Relaxed structures from a DFT study of interstitial Sc in Si (Fd-3m)

They can include metastable forms, forms that only their symmetry keeps from distorting, and reference structures, such as a clean host or a free molecule. Many lattices were held, and may come from another functional. Learned potentials proposed many of the starting structures, and made any amorphous part.

A supercell with the defect (1 Sc and 216 Si atoms, net moment 1 μB), relaxed in HSE06:
217
Lattice="16.3327 0 0 0 0 16.3327 0 -16.3327 0" pbc="T T T"
Si 6.119 -15.659 0.615
Si 3.342 -12.868 0.617
Si 8.911 -2.105 0.616
Si 0.67 -15.655 0.676
Si 11.578 -15.65 0.68
Si 8.847 -12.932 0.682
Si 14.292 -12.929 0.68
Si 0.672 -10.2 0.678
Si 6.127 -10.2 0.681
Si 11.569 -10.209 0.68
Si 3.402 -7.486 0.679
Si 8.848 -7.484 0.681
Si 14.291 -7.486 0.679
Si 0.679 -4.764 0.679
Si 6.122 -4.772 0.677
Si 11.579 -4.772 0.678
Si 3.398 -2.046 0.676
Si 14.291 -2.042 0.68
Si 10.218 -14.285 2.035
Si 15.651 -14.291 2.042
Si 4.674 -14.208 1.96
Si 7.494 -11.56 2.035
Si 12.933 -11.567 2.041
Si 4.763 -8.845 2.043
Si 10.211 -8.844 2.041
Si 15.649 -8.843 2.043
Si 2.038 -6.128 2.039
Si 7.484 -6.125 2.042
Si 12.935 -6.128 2.043
Si 4.753 -3.414 2.028
Si 15.648 -3.406 2.04
Si 7.571 -0.77 1.953
Si 2.028 -0.692 2.028
Si 12.932 -0.68 2.043
Si 2.024 -11.551 2.057
Si 10.228 -3.42 2.057
Si 3.333 -15.651 3.403
Si 8.912 -15.662 3.408
Si 14.292 -15.652 3.403
Sc 6.127 -15.648 3.402
Si 0.67 -12.926 3.406
Si 6.119 -12.863 3.41
Si 11.578 -12.93 3.401
Si 3.399 -10.197 3.407
Si 8.847 -10.2 3.401
Si 14.291 -10.205 3.402
Si 0.678 -7.485 3.402
Si 6.124 -7.485 3.403
Si 11.572 -7.486 3.403
Si 3.401 -4.772 3.398
Si 8.851 -4.774 3.404
Si 14.292 -4.765 3.402
Si 6.127 -2.106 3.402
Si 0.671 -2.043 3.399
Si 11.58 -2.045 3.407
Si 10.227 -11.55 4.749
Si 2.024 -3.419 4.747
Si 2.028 -14.277 4.777
Si 12.932 -14.292 4.764
Si 4.747 -11.553 4.781
Si 15.648 -11.563 4.766
Si 2.037 -8.841 4.765
Si 7.484 -8.845 4.764
Si 12.935 -8.842 4.762
Si 4.763 -6.125 4.762
Si 10.213 -6.128 4.766
Si 15.649 -6.127 4.761
Si 7.501 -3.415 4.775
Si 12.936 -3.407 4.766
Si 4.681 -0.76 4.848
Si 10.224 -0.697 4.781
Si 15.651 -0.68 4.764
Si 7.571 -14.206 4.852
Si 11.58 -15.656 6.128
Si 0.671 -15.648 6.126
Si 3.398 -12.927 6.13
Si 14.291 -12.929 6.125
Si 0.681 -10.206 6.125
Si 6.12 -10.197 6.129
Si 11.578 -10.198 6.127
Si 3.402 -7.484 6.125
Si 8.848 -7.487 6.125
Si 14.292 -7.484 6.126
Si 0.673 -4.77 6.126
Si 6.128 -4.771 6.125
Si 11.571 -4.764 6.125
Si 8.852 -2.047 6.13
Si 14.293 -2.042 6.125
Si 6.127 -15.653 6.193
Si 8.911 -12.867 6.188
Si 3.344 -2.101 6.183
Si 4.753 -14.279 7.498
Si 10.228 -14.306 7.504
Si 15.648 -14.289 7.49
Si 2.039 -11.567 7.489
Si 12.933 -11.568 7.485
Si 7.47 -11.55 7.505
Si 4.761 -8.841 7.491
Si 10.208 -8.845 7.486
Si 15.653 -8.846 7.485
Si 2.042 -6.125 7.484
Si 7.488 -6.128 7.489
Si 12.93 -6.124 7.486
Si 4.78 -3.419 7.503
Si 10.211 -3.405 7.489
Si 15.651 -3.401 7.485
Si 2.025 -0.664 7.502
Si 7.503 -0.692 7.5
Si 12.936 -0.682 7.49
Si 14.292 -15.652 8.849
Si 0.679 -12.929 8.848
Si 3.402 -10.207 8.847
Si 14.293 -10.207 8.848
Si 0.681 -7.485 8.847
Si 6.125 -7.485 8.849
Si 11.57 -7.485 8.847
Si 8.848 -4.765 8.848
Si 14.291 -4.763 8.847
Si 11.571 -2.042 8.847
Si 8.852 -15.654 8.857
Si 3.401 -15.648 8.856
Si 6.122 -12.927 8.856
Si 11.579 -12.927 8.855
Si 8.849 -10.199 8.855
Si 3.401 -4.771 8.854
Si 0.673 -2.043 8.853
Si 6.129 -2.042 8.855
Si 2.038 -14.29 10.212
Si 7.485 -14.292 10.209
Si 12.935 -14.293 10.211
Si 4.762 -11.565 10.212
Si 10.208 -11.568 10.209
Si 15.652 -11.569 10.208
Si 2.042 -8.847 10.208
Si 7.484 -8.843 10.211
Si 12.93 -8.846 10.208
Si 4.766 -6.127 10.21
Si 10.208 -6.125 10.208
Si 15.652 -6.124 10.207
Si 2.042 -3.401 10.208
Si 7.488 -3.406 10.211
Si 12.931 -3.403 10.208
Si 4.764 -0.68 10.209
Si 10.213 -0.683 10.212
Si 15.649 -0.678 10.21
Si 0.677 -15.652 11.568
Si 6.124 -15.653 11.569
Si 11.572 -15.653 11.569
Si 3.402 -12.929 11.57
Si 8.848 -12.93 11.567
Si 14.291 -12.928 11.569
Si 0.68 -10.207 11.569
Si 6.125 -10.205 11.569
Si 11.57 -10.207 11.57
Si 3.4 -7.484 11.567
Si 8.849 -7.486 11.569
Si 14.291 -7.486 11.569
Si 0.681 -4.764 11.568
Si 6.125 -4.765 11.568
Si 11.569 -4.765 11.567
Si 3.402 -2.042 11.567
Si 8.848 -2.042 11.57
Si 14.292 -2.043 11.567
Si 4.763 -14.292 12.928
Si 10.211 -14.291 12.927
Si 15.649 -14.293 12.926
Si 2.041 -11.57 12.928
Si 7.487 -11.567 12.926
Si 12.93 -11.569 12.931
Si 4.764 -8.842 12.925
Si 10.208 -8.847 12.93
Si 15.652 -8.847 12.93
Si 2.042 -6.124 12.93
Si 7.484 -6.128 12.925
Si 12.93 -6.125 12.93
Si 4.762 -3.407 12.924
Si 10.208 -3.403 12.928
Si 15.653 -3.402 12.929
Si 2.037 -0.682 12.923
Si 7.485 -0.681 12.928
Si 12.935 -0.679 12.925
Si 3.398 -15.656 14.28
Si 8.848 -15.651 14.283
Si 14.291 -15.651 14.288
Si 0.672 -12.928 14.283
Si 6.127 -12.931 14.284
Si 11.569 -12.93 14.292
Si 3.4 -10.199 14.283
Si 8.848 -10.209 14.292
Si 14.291 -10.207 14.291
Si 0.68 -7.485 14.29
Si 6.124 -7.485 14.288
Si 11.57 -7.487 14.29
Si 3.402 -4.764 14.29
Si 8.848 -4.772 14.282
Si 14.292 -4.765 14.29
Si 0.681 -2.042 14.289
Si 6.12 -2.045 14.28
Si 11.578 -2.044 14.281
Si 2.023 -14.306 15.633
Si 7.494 -14.285 15.643
Si 12.934 -14.29 15.65
Si 4.779 -11.55 15.633
Si 7.487 -8.843 15.65
Si 4.762 -6.128 15.648
Si 7.47 -3.421 15.632
Si 4.747 -0.697 15.635
Si 10.227 -0.666 15.632
Si 15.647 -0.682 15.646
Si 10.207 -11.571 15.654
Si 15.65 -11.569 15.652
Si 2.041 -8.845 15.653
Si 12.93 -8.848 15.653
Si 10.208 -6.126 15.651
Si 15.652 -6.125 15.652
Si 2.039 -3.405 15.65
Si 12.933 -3.402 15.651
